Relaxed structures: P42/mnm MnF2(101) on I-42m Zr3GeO8(101)

2 cells of MnF2(101) on 2 of Zr3GeO8(101), with [010] along [010]; the film is strained by +3.6% and −0.9% in the plane and −1.5% along its normal. The learned potential PET-MAD placed the film on the substrate, for up to three pairs of terminations. DFT then relaxed up to 6 Å on each side of the interface, with the rest of the substrate held and the rest of the film rigid, and the same atoms of each slab alone.

The interface (56 F, 8 Ge, 28 Mn, 64 O and 24 Zr atoms), relaxed in r2SCAN+rVV10:
180
Lattice="5.0088 0 0 0 11.5923 0 0 0 50.4" pbc="T T F"
O 1.061 2.664 7.003
O 3.565 8.46 7.003
Ge 2.06 3.693 7.941
Ge 4.564 9.489 7.941
O 1.581 5.371 8.126
O 4.086 11.168 8.126
O 1.59 0.328 8.209
O 4.095 6.124 8.209
Zr 0.092 1.469 8.543
Zr 2.596 7.265 8.543
O 3.669 3.428 8.563
O 1.165 9.224 8.563
O 1.115 3.191 9.512
O 3.619 8.987 9.512
Zr 4.99 5.171 9.672
Zr 2.485 10.967 9.672
O 3.522 1.213 9.969
O 1.017 7.009 9.969
O 1.047 0.801 10.645
O 3.552 6.597 10.645
Zr 2.562 2.693 10.942
Zr 0.058 8.489 10.942
O 4.063 4.005 11.287
O 1.558 9.801 11.287
O 1.45 4.852 11.487
O 3.954 10.649 11.487
Ge 4.995 0.372 12.005
Ge 2.491 6.168 12.005
O 3.94 1.693 12.57
O 1.435 7.489 12.57
O 1.519 2.541 12.663
O 4.023 8.337 12.663
Zr 0 3.825 13.14
Zr 2.504 9.621 13.14
O 1.069 0.003 13.38
O 3.573 5.799 13.38
O 0.986 5.339 14.099
O 3.49 11.135 14.099
Zr 2.504 1.468 14.27
Zr 0 7.264 14.27
O 3.49 3.392 14.44
O 0.986 9.188 14.44
O 1.069 2.933 15.159
O 3.573 8.729 15.159
Zr 2.504 4.907 15.399
Zr 0 10.703 15.399
O 1.519 0.395 15.876
O 4.023 6.191 15.876
O 3.94 1.243 15.969
O 1.435 7.039 15.969
Ge 0 2.55 16.528
Ge 2.504 8.346 16.528
O 3.94 3.857 17.087
O 1.435 9.653 17.087
O 1.519 4.705 17.18
O 4.023 10.501 17.18
Zr 2.504 0.193 17.657
Zr 0 5.989 17.657
O 1.069 2.167 17.897
O 3.573 7.963 17.897
O 3.49 1.707 18.616
O 0.986 7.503 18.616
Zr 2.504 3.632 18.787
Zr 0 9.428 18.787
O 3.49 5.556 18.957
O 0.986 11.353 18.957
O 0.987 5.029 19.561
O 3.605 10.914 19.703
Zr 0.018 1.277 19.899
Zr 2.498 7.065 19.964
O 1.486 2.59 20.314
O 4.035 8.326 20.445
O 3.879 3.503 20.52
O 1.479 9.187 20.567
Ge 4.912 4.961 20.981
Ge 2.512 10.552 21.046
O 1.509 0.34 21.478
O 1.017 6.577 21.505
O 3.534 5.956 21.623
O 4.107 1.2 21.805
Zr 2.513 2.436 22.009
O 0.889 4.186 22.312
Zr 0.146 8.348 22.325
O 3.651 10.184 22.389
O 1.123 10.033 23.118
O 3.268 3.902 23.323
Zr 2.127 5.738 23.291
Zr 0.046 0.179 23.416
O 1.284 1.853 23.489
O 1.759 7.688 23.533
O 4.156 8.041 24.011
Zr 0.033 3.323 24.136
Zr 2.73 9.444 24.225
O 4.02 1.63 24.596
O 0.664 5.145 24.692
O 4.211 10.637 24.947
F 2.965 5.845 25.341
F 1.725 11.488 25.271
F 1.376 2.86 25.891
F 1.9 8.868 26.063
Mn 2.979 1.478 26.275
Mn 3.38 7.381 26.53
Mn 0.906 4.751 26.632
Mn 0.413 10.471 26.552
F 4.124 3.642 27.126
F 4.577 0.606 27.418
F 4.955 6.442 27.374
F 4.251 9.065 27.419
F 2.263 1.87 28.265
F 1.692 10.623 28.303
F 1.792 4.827 28.445
F 2.36 7.582 28.405
Mn 3.311 3.547 29.084
Mn 0.747 0.716 29.176
Mn 3.188 9.387 29.182
Mn 0.757 6.526 29.273
F 4.804 2.423 29.977
F 4.252 5.278 29.977
F 4.772 8.234 30.033
F 4.238 11.086 29.985
F 1.762 0.876 31.053
F 2.302 3.774 31.053
F 1.762 6.672 31.053
F 2.302 9.57 31.053
Mn 0.78 2.569 31.868
Mn 3.284 5.468 31.868
Mn 0.78 8.366 31.868
Mn 3.284 11.264 31.868
F 4.266 1.365 32.682
F 4.807 4.263 32.682
F 4.266 7.161 32.682
F 4.807 10.059 32.682
F 1.762 2.71 33.733
F 2.302 5.608 33.733
F 1.762 8.506 33.733
F 2.302 11.404 33.733
Mn 3.284 1.505 34.547
Mn 0.78 4.403 34.547
Mn 3.284 7.301 34.547
Mn 0.78 10.2 34.547
F 4.807 0.301 35.362
F 4.266 3.199 35.362
F 4.807 6.097 35.362
F 4.266 8.995 35.362
F 2.302 1.645 36.412
F 1.762 4.543 36.412
F 2.302 7.441 36.412
F 1.762 10.34 36.412
Mn 0.78 0.441 37.227
Mn 3.284 3.339 37.227
Mn 0.78 6.237 37.227
Mn 3.284 9.135 37.227
F 4.807 2.135 38.041
F 4.266 5.033 38.041
F 4.807 7.931 38.041
F 4.266 10.829 38.041
F 1.762 0.581 39.092
F 2.302 3.479 39.092
F 1.762 6.377 39.092
F 2.302 9.275 39.092
Mn 0.78 2.275 39.906
Mn 3.284 5.173 39.906
Mn 0.78 8.071 39.906
Mn 3.284 10.969 39.906
F 4.266 1.071 40.721
F 4.807 3.969 40.721
F 4.266 6.867 40.721
F 4.807 9.765 40.721
F 1.762 2.415 41.772
F 2.302 5.313 41.772
F 1.762 8.211 41.772
F 2.302 11.109 41.772
Mn 3.284 1.211 42.586
Mn 0.78 4.109 42.586
Mn 3.284 7.007 42.586
Mn 0.78 9.905 42.586
F 4.807 0.007 43.4
F 4.266 2.905 43.4
F 4.807 5.803 43.4
F 4.266 8.701 43.4

The strained slab of P42/mnm MnF2(101) alone (56 F and 28 Mn atoms), relaxed in r2SCAN+rVV10:
84
Lattice="5.0088 0 0 0 11.5923 0 0 0 30.72" pbc="T T F"
F 2.164 0.066 6.638
F 1.737 2.962 6.64
F 2.164 5.86 6.64
F 1.738 8.76 6.641
Mn 3.085 1.666 7.374
Mn 0.817 4.564 7.374
Mn 3.085 7.462 7.375
Mn 0.817 10.361 7.375
F 4.716 0.512 8.068
F 4.195 3.407 8.068
F 4.716 6.306 8.068
F 4.196 9.204 8.068
F 2.241 1.879 9.28
F 1.66 4.776 9.281
F 2.24 7.676 9.281
F 1.661 10.572 9.282
Mn 0.669 0.707 9.99
Mn 3.233 3.605 9.99
Mn 0.669 6.503 9.99
Mn 3.234 9.401 9.99
F 4.732 2.411 10.798
F 4.18 5.308 10.799
F 4.733 8.207 10.798
F 4.179 11.105 10.798
F 1.681 0.853 11.866
F 2.221 3.751 11.866
F 1.681 6.649 11.866
F 2.221 9.548 11.866
Mn 0.699 2.547 12.68
Mn 3.203 5.445 12.68
Mn 0.699 8.343 12.68
Mn 3.203 11.241 12.68
F 4.186 1.343 13.495
F 4.726 4.241 13.495
F 4.186 7.139 13.495
F 4.726 10.037 13.495
F 1.681 2.687 14.546
F 2.221 5.585 14.546
F 1.681 8.483 14.546
F 2.221 11.381 14.546
Mn 3.203 1.483 15.36
Mn 0.699 4.381 15.36
Mn 3.203 7.279 15.36
Mn 0.699 10.177 15.36
F 4.726 0.279 16.174
F 4.186 3.177 16.174
F 4.726 6.075 16.174
F 4.186 8.973 16.174
F 2.221 1.623 17.225
F 1.681 4.521 17.225
F 2.221 7.419 17.225
F 1.681 10.317 17.225
Mn 0.699 0.419 18.04
Mn 3.203 3.317 18.04
Mn 0.699 6.215 18.04
Mn 3.203 9.113 18.04
F 4.726 2.113 18.854
F 4.186 5.011 18.854
F 4.726 7.909 18.854
F 4.186 10.807 18.854
F 1.681 0.559 19.905
F 2.221 3.457 19.905
F 1.681 6.355 19.905
F 2.221 9.253 19.905
Mn 0.699 2.253 20.719
Mn 3.203 5.151 20.719
Mn 0.699 8.049 20.719
Mn 3.203 10.947 20.719
F 4.186 1.048 21.534
F 4.726 3.946 21.534
F 4.186 6.845 21.534
F 4.726 9.743 21.534
F 1.681 2.393 22.584
F 2.221 5.291 22.584
F 1.681 8.189 22.584
F 2.221 11.087 22.584
Mn 3.203 1.188 23.399
Mn 0.699 4.087 23.399
Mn 3.203 6.985 23.399
Mn 0.699 9.883 23.399
F 4.186 2.882 24.213
F 4.726 5.78 24.213
F 4.186 8.678 24.213
F 4.726 11.577 24.213

The interface (56 F, 8 Ge, 28 Mn, 64 O and 24 Zr atoms), relaxed in r2SCAN+rVV10:
180
Lattice="5.0088 0 0 0 11.5923 0 0 0 50.4" pbc="T T F"
O 3.509 4.927 7.005
O 1.005 10.723 7.005
Zr 2.336 0.657 7.592
O 4.05 1.69 7.562
Zr 4.84 6.453 7.592
O 1.545 7.486 7.562
O 1.604 2.637 7.776
O 4.109 8.433 7.776
Ge 2.518 4.108 8.209
Ge 0.013 9.904 8.209
O 1.154 5.179 8.723
O 3.659 10.975 8.723
O 1.376 0.505 9.28
Zr 4.896 1.923 9.343
O 3.88 6.301 9.28
Zr 2.392 7.719 9.343
O 3.584 3.72 9.614
O 1.079 9.516 9.614
O 0.989 3.226 10.502
O 3.494 9.022 10.502
O 3.561 1.243 10.747
Zr 4.998 5.121 10.724
O 1.056 7.04 10.747
Zr 2.494 10.917 10.724
O 1.225 0.784 11.733
O 3.729 6.58 11.733
Zr 2.47 2.7 11.812
Zr 4.975 8.496 11.812
O 4.023 4.027 12.288
O 1.519 9.823 12.288
O 1.435 4.875 12.381
O 3.94 10.671 12.381
Ge 0 0.386 12.94
Ge 2.504 6.182 12.94
O 3.94 1.693 13.499
O 1.435 7.489 13.499
O 1.519 2.541 13.592
O 4.023 8.337 13.592
Zr 0 3.825 14.069
Zr 2.504 9.621 14.069
O 1.069 0.003 14.309
O 3.573 5.799 14.309
O 0.986 5.339 15.028
O 3.49 11.135 15.028
Zr 2.504 1.468 15.199
Zr 0 7.264 15.199
O 3.49 3.392 15.369
O 0.986 9.188 15.369
O 1.069 2.933 16.088
O 3.573 8.729 16.088
Zr 2.504 4.907 16.328
Zr 0 10.703 16.328
O 1.519 0.395 16.806
O 4.023 6.191 16.806
O 3.94 1.243 16.898
O 1.435 7.039 16.898
Ge 0 2.55 17.457
Ge 2.504 8.346 17.457
O 3.94 3.857 18.017
O 1.435 9.653 18.017
O 1.519 4.705 18.109
O 4.023 10.501 18.109
Zr 2.504 0.193 18.587
Zr 0 5.989 18.587
O 1.069 2.167 18.826
O 3.573 7.963 18.826
O 3.464 1.679 19.536
O 0.997 7.483 19.571
Zr 2.547 3.638 19.738
Zr 0.009 9.437 19.701
O 3.491 5.575 19.794
O 0.986 11.37 19.89
O 3.599 10.925 20.593
Zr 4.978 1.329 20.849
O 1.308 5.085 20.841
Zr 2.556 7.051 20.811
O 4.256 3.386 21.015
O 4.057 8.37 21.295
O 1.437 9.201 21.436
O 1.599 2.522 21.509
Ge 2.554 10.469 21.926
Ge 0.121 4.491 22.11
O 4.181 6.031 22.257
O 1.424 0.133 22.503
O 3.918 1.141 22.703
O 1.812 7.032 22.822
Zr 0.102 8.222 23.089
O 3.653 9.985 23.214
Zr 2.312 2.352 23.392
O 3.762 3.861 23.48
O 1.29 4.318 23.508
Zr 2.957 5.687 23.865
Zr 5.004 11.428 23.975
O 0.911 9.679 24.402
O 4.423 7.075 24.553
O 0.843 1.52 24.73
F 2.991 2.592 25.648
F 3.581 11.398 25.583
F 3.11 5.317 25.918
F 2.534 7.994 26.13
Mn 1.841 9.831 26.287
Mn 4.575 1.438 26.479
Mn 4.371 7.135 26.568
Mn 1.885 3.966 26.736
F 0.952 0.045 27.215
F 0.823 5.776 27.316
F 0.232 8.885 27.323
F 0.27 3.092 27.444
F 3.39 1.433 28.314
F 2.811 10.092 28.267
F 2.799 4.27 28.529
F 3.483 7.121 28.523
Mn 1.883 0.161 29.126
Mn 1.806 6.069 29.181
Mn 4.306 8.951 29.191
Mn 4.33 3.071 29.31
F 0.901 1.892 29.97
F 0.328 4.813 30.043
F 0.867 7.774 29.999
F 0.296 10.661 30
F 2.793 0.395 31.075
F 3.333 3.293 31.075
F 2.793 6.191 31.075
F 3.333 9.089 31.075
Mn 1.811 2.088 31.89
Mn 4.315 4.987 31.89
Mn 1.811 7.885 31.89
Mn 4.315 10.783 31.89
F 0.288 0.884 32.704
F 0.828 3.782 32.704
F 0.288 6.68 32.704
F 0.828 9.578 32.704
F 2.793 2.228 33.755
F 3.333 5.127 33.755
F 2.793 8.025 33.755
F 3.333 10.923 33.755
Mn 4.315 1.024 34.569
Mn 1.811 3.922 34.569
Mn 4.315 6.82 34.569
Mn 1.811 9.719 34.569
F 0.288 2.718 35.384
F 0.828 5.616 35.384
F 0.288 8.514 35.384
F 0.828 11.412 35.384
F 3.333 1.164 36.434
F 2.793 4.062 36.434
F 3.333 6.96 36.434
F 2.793 9.859 36.434
Mn 4.315 2.858 37.249
Mn 1.811 5.756 37.249
Mn 4.315 8.654 37.249
Mn 1.811 11.552 37.249
F 0.828 1.654 38.063
F 0.288 4.552 38.063
F 0.828 7.45 38.063
F 0.288 10.348 38.063
F 2.793 0.1 39.114
F 3.333 2.998 39.114
F 2.793 5.896 39.114
F 3.333 8.794 39.114
Mn 1.811 1.794 39.928
Mn 4.315 4.692 39.928
Mn 1.811 7.59 39.928
Mn 4.315 10.488 39.928
F 0.288 0.59 40.743
F 0.828 3.488 40.743
F 0.288 6.386 40.743
F 0.828 9.284 40.743
F 2.793 1.934 41.794
F 3.333 4.832 41.794
F 2.793 7.73 41.794
F 3.333 10.628 41.794
Mn 4.315 0.73 42.608
Mn 1.811 3.628 42.608
Mn 4.315 6.526 42.608
Mn 1.811 9.424 42.608
F 0.288 2.424 43.422
F 0.828 5.322 43.422
F 0.288 8.22 43.422
F 0.828 11.118 43.422

The interface (56 F, 8 Ge, 28 Mn, 64 O and 24 Zr atoms), relaxed in r2SCAN+rVV10:
180
Lattice="5.0088 0 0 0 11.5923 0 0 0 50.4" pbc="T T F"
O 1.464 1.524 6.93
O 3.969 7.32 6.93
O 0.948 4.842 7.263
O 3.452 10.638 7.263
Zr 0.29 3.009 7.593
Zr 2.795 8.805 7.593
Zr 2.461 0.457 8.296
O 3.689 4.409 8.266
Zr 4.965 6.253 8.296
O 1.185 10.205 8.266
O 4.074 1.756 8.76
O 1.57 7.552 8.76
O 1.435 2.845 9.221
O 3.939 8.641 9.221
Ge 2.606 4.138 9.62
Ge 0.102 9.935 9.62
O 1.526 0.383 10.187
O 1.478 5.363 10.177
O 4.031 6.179 10.187
O 3.982 11.159 10.177
Zr 4.998 1.646 10.699
Zr 2.494 7.442 10.699
O 3.621 3.606 10.951
O 1.116 9.402 10.951
O 0.963 3.163 11.727
O 3.467 8.959 11.727
Zr 0.015 5.104 11.854
Zr 2.519 10.9 11.854
O 3.488 1.228 12.006
O 0.983 7.024 12.006
O 1.069 0.769 12.731
O 3.573 6.565 12.731
Zr 2.504 2.743 12.971
Zr 0 8.539 12.971
O 4.023 4.027 13.448
O 1.519 9.823 13.448
O 1.435 4.875 13.541
O 3.94 10.671 13.541
Ge 0 0.386 14.1
Ge 2.504 6.182 14.1
O 3.94 1.693 14.659
O 1.435 7.489 14.659
O 1.519 2.541 14.752
O 4.023 8.337 14.752
Zr 0 3.825 15.229
Zr 2.504 9.621 15.229
O 1.069 0.003 15.469
O 3.573 5.799 15.469
O 0.986 5.339 16.188
O 3.49 11.135 16.188
Zr 2.504 1.468 16.359
Zr 0 7.264 16.359
O 3.49 3.392 16.529
O 0.986 9.188 16.529
O 1.069 2.933 17.248
O 3.573 8.729 17.248
Zr 2.504 4.907 17.488
Zr 0 10.703 17.488
O 1.519 0.395 17.965
O 4.023 6.191 17.965
O 3.94 1.243 18.058
O 1.435 7.039 18.058
Ge 0 2.55 18.617
Ge 2.504 8.346 18.617
O 3.951 3.842 19.216
O 1.417 9.643 19.169
O 1.519 4.724 19.257
O 4 10.537 19.288
Zr 2.487 0.27 19.782
Zr 4.988 5.987 19.759
O 1.195 2.144 19.867
O 3.611 7.967 19.927
O 0.989 7.535 20.718
Zr 4.97 9.428 20.819
O 3.548 1.711 20.886
Zr 2.452 3.638 20.877
O 3.407 5.597 21.038
O 0.994 11.294 21.078
O 0.889 4.99 21.665
O 3.597 10.835 21.845
Zr 2.4 6.989 22.043
Zr 4.995 1.063 22.251
O 1.338 2.56 22.372
O 3.947 8.286 22.382
O 3.647 3.738 22.812
O 1.365 9.165 22.862
Ge 2.547 10.47 23.242
Ge 4.998 4.957 23.26
O 1.104 6.557 23.526
O 1.628 0.329 23.606
O 3.767 6.211 23.974
O 4.075 1.294 24.096
Zr 2.428 2.526 24.05
Zr 4.893 8.107 24.115
O 0.881 4.071 24.519
O 3.749 9.959 24.457
F 3.282 3.898 25.547
F 1.671 7.962 25.484
Mn 3.555 0.113 25.837
F 1.741 1.872 25.875
Mn 2.988 5.992 25.928
F 1.755 10.776 26.081
F 4.248 7.847 26.16
Mn 0.251 3.347 26.333
Mn 0.828 9.218 26.775
F 4.695 5.317 27.099
F 4.211 1.778 27.151
F 4.378 10.515 27.371
F 2.245 6.573 27.91
F 1.588 3.647 28.055
F 2.022 0.708 28.397
F 1.655 9.347 28.554
Mn 3.057 2.336 28.895
Mn 0.679 5.261 28.944
Mn 3.162 8.097 29.069
Mn 0.516 11.193 29.051
F 4.072 4.113 29.724
F 4.752 6.998 29.707
F 4.553 1.233 29.903
F 4.195 9.744 29.883
F 2.157 2.526 30.871
F 1.616 5.424 30.871
F 2.157 8.322 30.871
F 1.616 11.22 30.871
Mn 0.634 1.321 31.686
Mn 3.139 4.22 31.686
Mn 0.634 7.118 31.686
Mn 3.139 10.016 31.686
F 4.121 0.117 32.5
F 4.661 3.015 32.5
F 4.121 5.913 32.5
F 4.661 8.812 32.5
F 1.616 1.462 33.551
F 2.157 4.36 33.551
F 1.616 7.258 33.551
F 2.157 10.156 33.551
Mn 3.139 0.257 34.365
Mn 0.634 3.155 34.365
Mn 3.139 6.054 34.365
Mn 0.634 8.952 34.365
F 4.121 1.951 35.18
F 4.661 4.849 35.18
F 4.121 7.747 35.18
F 4.661 10.645 35.18
F 2.157 0.397 36.23
F 1.616 3.296 36.23
F 2.157 6.194 36.23
F 1.616 9.092 36.23
Mn 3.139 2.091 37.045
Mn 0.634 4.989 37.045
Mn 3.139 7.887 37.045
Mn 0.634 10.786 37.045
F 4.661 0.887 37.859
F 4.121 3.785 37.859
F 4.661 6.683 37.859
F 4.121 9.581 37.859
F 2.157 2.231 38.91
F 1.616 5.129 38.91
F 2.157 8.027 38.91
F 1.616 10.926 38.91
Mn 0.634 1.027 39.724
Mn 3.139 3.925 39.724
Mn 0.634 6.823 39.724
Mn 3.139 9.721 39.724
F 4.661 2.721 40.539
F 4.121 5.619 40.539
F 4.661 8.517 40.539
F 4.121 11.415 40.539
F 1.616 1.167 41.59
F 2.157 4.065 41.59
F 1.616 6.963 41.59
F 2.157 9.861 41.59
Mn 0.634 2.861 42.404
Mn 3.139 5.759 42.404
Mn 0.634 8.657 42.404
Mn 3.139 11.555 42.404
F 4.121 1.657 43.218
F 4.661 4.555 43.218
F 4.121 7.453 43.218
F 4.661 10.351 43.218
